Relaxed crystal structures

La3Ru7 (R-3m), relaxed in r2SCAN:
{"group": "R-3m", "cell": {"a": 7.365, "c": 14.398}, "sites": [["La", "3a", 0, 0, 0], ["La", "6c", 0, 0, 0.3095], ["Ru", "3b", 0, 0, 0.5], ["Ru", "18g", 0.3442, 0, 0.5]]}

LaRu (P63/mmc), relaxed in r2SCAN:
{"group": "P6_3/mmc", "cell": {"a": 4.934, "c": 4.835}, "sites": [["Ru", "2a", 0, 0, 0], ["La", "2c", "1/3", "2/3", 0.25]]}

La3Ru7 (P-6), relaxed in r2SCAN:
{"group": "P-6", "cell": {"a": 4.777, "c": 72.409}, "sites": [["Ru", "3j", 0.3324, -0.0005, 0], ["Ru", "2g", 0, 0, 0.029], ["Ru", "2h", "1/3", "2/3", 0.0291], ["Ru", "2i", "2/3", "1/3", 0.029], ["Ru", "6l", 0.3337, -0.0005, 0.0583], ["Ru", "2g", 0, 0, 0.0877], ["Ru", "2h", "1/3", "2/3", 0.0875], ["Ru", "2i", "2/3", "1/3", 0.0871], ["Ru", "6l", 0.3466, 0.0045, 0.1159], ["Ru", "2g", 0, 0, 0.1426], ["Ru", "2g", 0, 0, 0.1762], ["Ru", "2g", 0, 0, 0.2103], ["Ru", "2g", 0, 0, 0.2442], ["Ru", "2g", 0, 0, 0.2782], ["Ru", "2g", 0, 0, 0.3124], ["Ru", "2g", 0, 0, 0.3465], ["Ru", "2g", 0, 0, 0.3806], ["Ru", "2g", 0, 0, 0.4147], ["Ru", "2g", 0, 0, 0.4488], ["Ru", "2g", 0, 0, 0.4829], ["La", "2h", "1/3", "2/3", 0.1562], ["La", "2i", "2/3", "1/3", 0.1918], ["La", "2h", "1/3", "2/3", 0.2265], ["La", "2i", "2/3", "1/3", 0.2608], ["La", "2h", "1/3", "2/3", 0.2951], ["La", "2i", "2/3", "1/3", 0.3292], ["La", "2h", "1/3", "2/3", 0.3634], ["La", "2i", "2/3", "1/3", 0.3976], ["La", "2h", "1/3", "2/3", 0.4317], ["La", "2i", "2/3", "1/3", 0.4658], ["La", "1d", "1/3", "2/3", 0.5]]}

La3Ru7 (P-1), relaxed in r2SCAN:
{"group": "P-1", "cell": {"a": 9.222, "b": 9.47, "c": 9.447, "alpha": 99.29, "beta": 100.43, "gamma": 98.04}, "sites": [["La", "2i", 0.1188, 0.1127, 0.1357], ["La", "2i", 0.2794, 0.6892, 0.471], ["La", "2i", 0.837, 0.9892, 0.5449], ["La", "2i", 0.39, 0.3288, 0.7103], ["La", "2i", 1.0562, 0.5642, 0.8244], ["La", "2i", 0.5053, 0.7918, 0.9262], ["Ru", "1h", 0.5, 0.5, 0.5], ["Ru", "1e", 0.5, 0.5, 0], ["Ru", "1g", 0, 0.5, 0.5], ["Ru", "1f", 0.5, 0, 0.5], ["Ru", "2i", 0.0807, 0.8077, 0.6603], ["Ru", "2i", 0.6316, 0.1014, 0.7909], ["Ru", "2i", 0.7989, 0.6561, 0.0319], ["Ru", "2i", 0.0688, 0.756, 0.1423], ["Ru", "2i", 0.6235, 0.0177, 0.2612], ["Ru", "2i", 0.8204, 0.6528, 0.5726], ["Ru", "2i", 0.5895, 0.8037, 0.6221], ["Ru", "2i", 0.174, 0.0935, 0.808], ["Ru", "2i", 0.2825, 0.6282, 0.1166], ["Ru", "2i", 0.0478, 0.2651, 0.6441], ["Ru", "2i", 0.6703, 0.5764, 0.7537], ["Ru", "2i", 0.7724, 0.1105, 0.0445]]}

La3Ru7 (R-3m), relaxed in r2SCAN:
{"group": "R-3m", "cell": {"a": 5.338, "c": 67.994}, "sites": [["La", "3a", 0, 0, 0], ["La", "6c", 0, 0, 0.0558], ["La", "6c", 0, 0, 0.259], ["La", "6c", 0, 0, 0.2086], ["La", "6c", 0, 0, 0.4748], ["Ru", "6c", 0, 0, 0.3342], ["Ru", "6c", 0, 0, 0.3981], ["Ru", "6c", 0, 0, 0.1327], ["Ru", "18h", 0.5009, 0.4991, 0.0313], ["Ru", "18h", 0.4989, 0.5011, 0.2342], ["Ru", "9d", 0.5, 0, 0.5]]}

La3Ru7 (P321), relaxed in r2SCAN:
{"group": "P321", "cell": {"a": 4.777, "c": 80.764}, "sites": [["Ru", "1a", 0, 0, 0], ["Ru", "2d", "1/3", "2/3", 0], ["Ru", "6g", 0.3329, -0.0006, 0.026], ["Ru", "2c", 0, 0, 0.0522], ["Ru", "2d", "1/3", "2/3", 0.0522], ["Ru", "2d", "1/3", "2/3", 0.9478], ["Ru", "6g", 0.3329, -0.0005, 0.0784], ["Ru", "2c", 0, 0, 0.1043], ["Ru", "2d", "1/3", "2/3", 0.1047], ["Ru", "2d", "1/3", "2/3", 0.8959], ["Ru", "6g", 0.3279, 0.0124, 0.1299], ["Ru", "2c", 0, 0, 0.1596], ["Ru", "2c", 0, 0, 0.192], ["Ru", "2c", 0, 0, 0.2239], ["Ru", "2c", 0, 0, 0.2549], ["Ru", "2c", 0, 0, 0.2855], ["Ru", "2c", 0, 0, 0.3161], ["Ru", "2c", 0, 0, 0.3469], ["Ru", "2c", 0, 0, 0.3776], ["Ru", "2c", 0, 0, 0.4082], ["Ru", "2c", 0, 0, 0.4388], ["Ru", "2c", 0, 0, 0.4694], ["Ru", "1b", 0, 0, 0.5], ["La", "2d", "1/3", "2/3", 0.1604], ["La", "2d", "1/3", "2/3", 0.816], ["La", "2d", "1/3", "2/3", 0.2128], ["La", "2d", "1/3", "2/3", 0.7582], ["La", "2d", "1/3", "2/3", 0.2718], ["La", "2d", "1/3", "2/3", 0.6979], ["La", "2d", "1/3", "2/3", 0.3324], ["La", "2d", "1/3", "2/3", 0.6373], ["La", "2d", "1/3", "2/3", 0.3931], ["La", "2d", "1/3", "2/3", 0.5763], ["La", "2d", "1/3", "2/3", 0.4542], ["La", "2d", "1/3", "2/3", 0.5153]]}

La3Ru7 (P321), relaxed in r2SCAN:
{"group": "P321", "cell": {"a": 4.777, "c": 61.233}, "sites": [["Ru", "1a", 0, 0, 0], ["Ru", "2d", "1/3", "2/3", 0.0005], ["Ru", "6g", 0.3329, 0, 0.0345], ["Ru", "2c", 0, 0, 0.0688], ["Ru", "2d", "1/3", "2/3", 0.0694], ["Ru", "2d", "1/3", "2/3", 0.9315], ["Ru", "6g", 0.3346, -0.0023, 0.1029], ["Ru", "2d", "1/3", "2/3", 0.8634], ["Ru", "2c", 0, 0, 0.1363], ["Ru", "2c", 0, 0, 0.1779], ["Ru", "2c", 0, 0, 0.2179], ["Ru", "2c", 0, 0, 0.2577], ["Ru", "2c", 0, 0, 0.298], ["Ru", "2c", 0, 0, 0.3387], ["Ru", "2c", 0, 0, 0.3791], ["Ru", "2c", 0, 0, 0.4193], ["Ru", "2c", 0, 0, 0.4596], ["Ru", "1b", 0, 0, 0.5], ["La", "2d", "1/3", "2/3", 0.1569], ["La", "2d", "1/3", "2/3", 0.8031], ["La", "2d", "1/3", "2/3", 0.2379], ["La", "2d", "1/3", "2/3", 0.7215], ["La", "2d", "1/3", "2/3", 0.3186], ["La", "2d", "1/3", "2/3", 0.6412], ["La", "2d", "1/3", "2/3", 0.3992], ["La", "2d", "1/3", "2/3", 0.5604], ["La", "2d", "1/3", "2/3", 0.4799]]}

La3Ru7 (P63/mcm), relaxed in r2SCAN:
{"group": "P6_3/mcm", "cell": {"a": 10.052, "c": 4.538}, "sites": [["Ru", "2b", 0, 0, 0], ["La", "6g", 0.2842, 0, 0.25], ["Ru", "12j", 0.6268, 0.1602, 0.25]]}

La3Ru7 (P21/m), relaxed in r2SCAN:
{"group": "P2_1/m", "cell": {"a": 4.745, "b": 5.284, "c": 66.81, "beta": 92.42}, "sites": [["Ru", "2e", 0.1748, 0.25, 0.016], ["Ru", "2e", 0.1754, 0.75, 0.016], ["Ru", "4f", 0.6743, -0.0004, 0.016], ["Ru", "2e", 0.8647, 0.25, 0.0481], ["Ru", "2e", 0.8619, 0.75, 0.0482], ["Ru", "4f", 0.3614, 0.0013, 0.0481], ["Ru", "2e", 0.2152, 0.25, 0.0808], ["Ru", "2e", 0.221, 0.75, 0.0796], ["Ru", "4f", 0.7097, 0.0049, 0.0798], ["Ru", "2e", 0.9022, 0.25, 0.1127], ["Ru", "2e", 0.9013, 0.75, 0.1093], ["Ru", "4f", 0.4163, 0.0025, 0.1125], ["Ru", "2e", 0.9273, 0.25, 0.1597], ["Ru", "2e", 0.4386, 0.25, 0.146], ["La", "2e", 0.0104, 0.75, 0.1462], ["La", "2e", 0.5667, 0.75, 0.182], ["Ru", "2e", -0.1649, 0.75, 0.2208], ["Ru", "2e", 0.3352, 0.75, 0.2212], ["La", "2e", 0.0936, 0.25, 0.2008], ["La", "2e", 0.6021, 0.25, 0.2426], ["Ru", "2e", -0.1261, 0.25, 0.2832], ["Ru", "2e", 0.3738, 0.25, 0.2831], ["La", "2e", 0.1084, 0.75, 0.2624], ["La", "2e", 0.633, 0.75, 0.3045], ["Ru", "2e", -0.0915, 0.75, 0.3452], ["Ru", "2e", 0.4085, 0.75, 0.3452], ["La", "2e", 0.1458, 0.25, 0.3241], ["La", "2e", 0.6717, 0.25, 0.3663], ["Ru", "2e", -0.0543, 0.25, 0.4071], ["Ru", "2e", 0.4457, 0.25, 0.4071], ["La", "2e", 0.1836, 0.75, 0.386], ["La", "2e", 0.7085, 0.75, 0.4282], ["Ru", "2e", -0.0185, 0.75, 0.469], ["Ru", "2e", 0.4815, 0.75, 0.469], ["La", "2e", 0.2199, 0.25, 0.4479], ["La", "2e", 0.7443, 0.25, 0.4901]]}

La3Ru7 (P321), relaxed in r2SCAN:
{"group": "P321", "cell": {"a": 4.776, "c": 81.194}, "sites": [["Ru", "3e", 0.3336, 0, 0], ["Ru", "2c", 0, 0, 0.026], ["Ru", "2d", "1/3", "2/3", 0.0259], ["Ru", "2d", "1/3", "2/3", 0.9742], ["Ru", "6g", 0.3327, -0.0001, 0.0519], ["Ru", "2c", 0, 0, 0.0781], ["Ru", "2d", "1/3", "2/3", 0.078], ["Ru", "2d", "1/3", "2/3", 0.9222], ["Ru", "6g", 0.3325, 0.0075, 0.1037], ["Ru", "2c", 0, 0, 0.132], ["Ru", "2d", "1/3", "2/3", 0.1281], ["Ru", "2d", "1/3", "2/3", 0.8708], ["Ru", "2c", 0, 0, 0.1634], ["Ru", "2c", 0, 0, 0.1944], ["Ru", "2c", 0, 0, 0.2253], ["Ru", "2c", 0, 0, 0.256], ["Ru", "2c", 0, 0, 0.2866], ["Ru", "2c", 0, 0, 0.3172], ["Ru", "2c", 0, 0, 0.3477], ["Ru", "2c", 0, 0, 0.3782], ["Ru", "2c", 0, 0, 0.4086], ["Ru", "2c", 0, 0, 0.4391], ["Ru", "2c", 0, 0, 0.4696], ["Ru", "1b", 0, 0, 0.5], ["La", "2d", "1/3", "2/3", 0.1592], ["La", "2d", "1/3", "2/3", 0.8153], ["La", "2d", "1/3", "2/3", 0.2138], ["La", "2d", "1/3", "2/3", 0.7567], ["La", "2d", "1/3", "2/3", 0.273], ["La", "2d", "1/3", "2/3", 0.697], ["La", "2d", "1/3", "2/3", 0.3332], ["La", "2d", "1/3", "2/3", 0.6366], ["La", "2d", "1/3", "2/3", 0.3937], ["La", "2d", "1/3", "2/3", 0.5759], ["La", "2d", "1/3", "2/3", 0.4544], ["La", "2d", "1/3", "2/3", 0.5152]]}

La3Ru7 (P321), relaxed in r2SCAN:
{"group": "P321", "cell": {"a": 4.777, "c": 80.796}, "sites": [["Ru", "3e", 0.6667, 0, 0], ["Ru", "6g", 0.3335, -0.0001, 0.026], ["Ru", "6g", 0.6669, 0.0002, 0.0522], ["Ru", "6g", 0.334, 0.0002, 0.0784], ["Ru", "6g", 0.6656, -0.0007, 0.1043], ["Ru", "6g", 0.3231, 0.0102, 0.1298], ["Ru", "2c", 0, 0, 0.1598], ["Ru", "2c", 0, 0, 0.1922], ["Ru", "2c", 0, 0, 0.224], ["Ru", "2c", 0, 0, 0.255], ["Ru", "2c", 0, 0, 0.2856], ["Ru", "2c", 0, 0, 0.3162], ["Ru", "2c", 0, 0, 0.347], ["Ru", "2c", 0, 0, 0.3776], ["Ru", "2c", 0, 0, 0.4082], ["Ru", "2c", 0, 0, 0.4388], ["Ru", "2c", 0, 0, 0.4694], ["Ru", "1b", 0, 0, 0.5], ["La", "2d", "1/3", "2/3", 0.1605], ["La", "2d", "1/3", "2/3", 0.816], ["La", "2d", "1/3", "2/3", 0.2128], ["La", "2d", "1/3", "2/3", 0.758], ["La", "2d", "1/3", "2/3", 0.272], ["La", "2d", "1/3", "2/3", 0.6978], ["La", "2d", "1/3", "2/3", 0.3325], ["La", "2d", "1/3", "2/3", 0.6372], ["La", "2d", "1/3", "2/3", 0.3932], ["La", "2d", "1/3", "2/3", 0.5763], ["La", "2d", "1/3", "2/3", 0.4542], ["La", "2d", "1/3", "2/3", 0.5153]]}

La3Ru7 (Pnma), relaxed in r2SCAN:
{"group": "Pnma", "cell": {"a": 31.104, "b": 5.208, "c": 9.313}, "sites": [["La", "4c", 0.0614, 0.25, 0.16], ["La", "4c", 0.0754, 0.25, 0.508], ["La", "4c", 0.2737, 0.25, 0.0106], ["La", "4c", 0.2764, 0.25, 0.6473], ["La", "4c", 0.3735, 0.25, 0.1551], ["La", "4c", 0.379, 0.25, 0.5174], ["Ru", "4c", 0.1182, 0.25, 0.8359], ["Ru", "4c", 0.1697, 0.25, 0.0811], ["Ru", "4c", 0.175, 0.25, 0.58], ["Ru", "4c", 0.2309, 0.25, 0.3266], ["Ru", "4c", 0.4144, 0.25, 0.8404], ["Ru", "4c", 0.4795, 0.25, 0.1033], ["Ru", "4c", 0.4883, 0.25, 0.53], ["Ru", "4c", 0.4925, 0.25, 0.834], ["Ru", "8d", 0.0454, 0.0012, 0.8222], ["Ru", "8d", 0.1524, 0.0091, 0.3294], ["Ru", "8d", 0.1983, 0.0084, 0.8333]]}

LaRu2 (P63/mmc), relaxed in r2SCAN:
{"group": "P6_3/mmc", "cell": {"a": 5.302, "c": 9.281}, "sites": [["La", "4f", "1/3", "2/3", 0.0695], ["Ru", "2a", 0, 0, 0], ["Ru", "6h", 0.8313, 0.6626, 0.25]]}

La3Ru7 (P-6m2), relaxed in r2SCAN:
{"group": "P-6m2", "cell": {"a": 5.314, "c": 22.766}, "sites": [["La", "1a", 0, 0, 0], ["Ru", "1c", "1/3", "2/3", 0], ["Ru", "1e", "2/3", "1/3", 0], ["Ru", "6n", 0.5019, 0.4981, 0.0934], ["La", "2g", 0, 0, 0.1637], ["Ru", "2i", "2/3", "1/3", 0.1983], ["La", "2h", "1/3", "2/3", 0.2208], ["Ru", "6n", 0.8361, 0.1639, 0.2971], ["La", "2h", "1/3", "2/3", 0.3699], ["Ru", "2i", "2/3", "1/3", 0.3986], ["La", "2g", 0, 0, 0.4264], ["Ru", "3k", 0.498, 0.502, 0.5]]}

La3Ru7 (Pnma), relaxed in PBEsol:
{"group": "Pnma", "cell": {"a": 30.942, "b": 5.165, "c": 9.156}, "sites": [["La", "4c", 0.0609, 0.25, 0.1646], ["La", "4c", 0.0761, 0.25, 0.5098], ["La", "4c", 0.2732, 0.25, 0.0154], ["La", "4c", 0.2765, 0.25, 0.6499], ["La", "4c", 0.3731, 0.25, 0.1558], ["La", "4c", 0.3793, 0.25, 0.5214], ["Ru", "4c", 0.1196, 0.25, 0.8384], ["Ru", "4c", 0.1698, 0.25, 0.0834], ["Ru", "4c", 0.1761, 0.25, 0.5839], ["Ru", "4c", 0.2295, 0.25, 0.3298], ["Ru", "4c", 0.4161, 0.25, 0.8428], ["Ru", "4c", 0.4783, 0.25, 0.1029], ["Ru", "4c", 0.4884, 0.25, 0.5327], ["Ru", "4c", 0.4943, 0.25, 0.8338], ["Ru", "8d", 0.0469, 0.0007, 0.8247], ["Ru", "8d", 0.152, 0.0063, 0.3324], ["Ru", "8d", 0.1986, 0.0051, 0.8368]]}
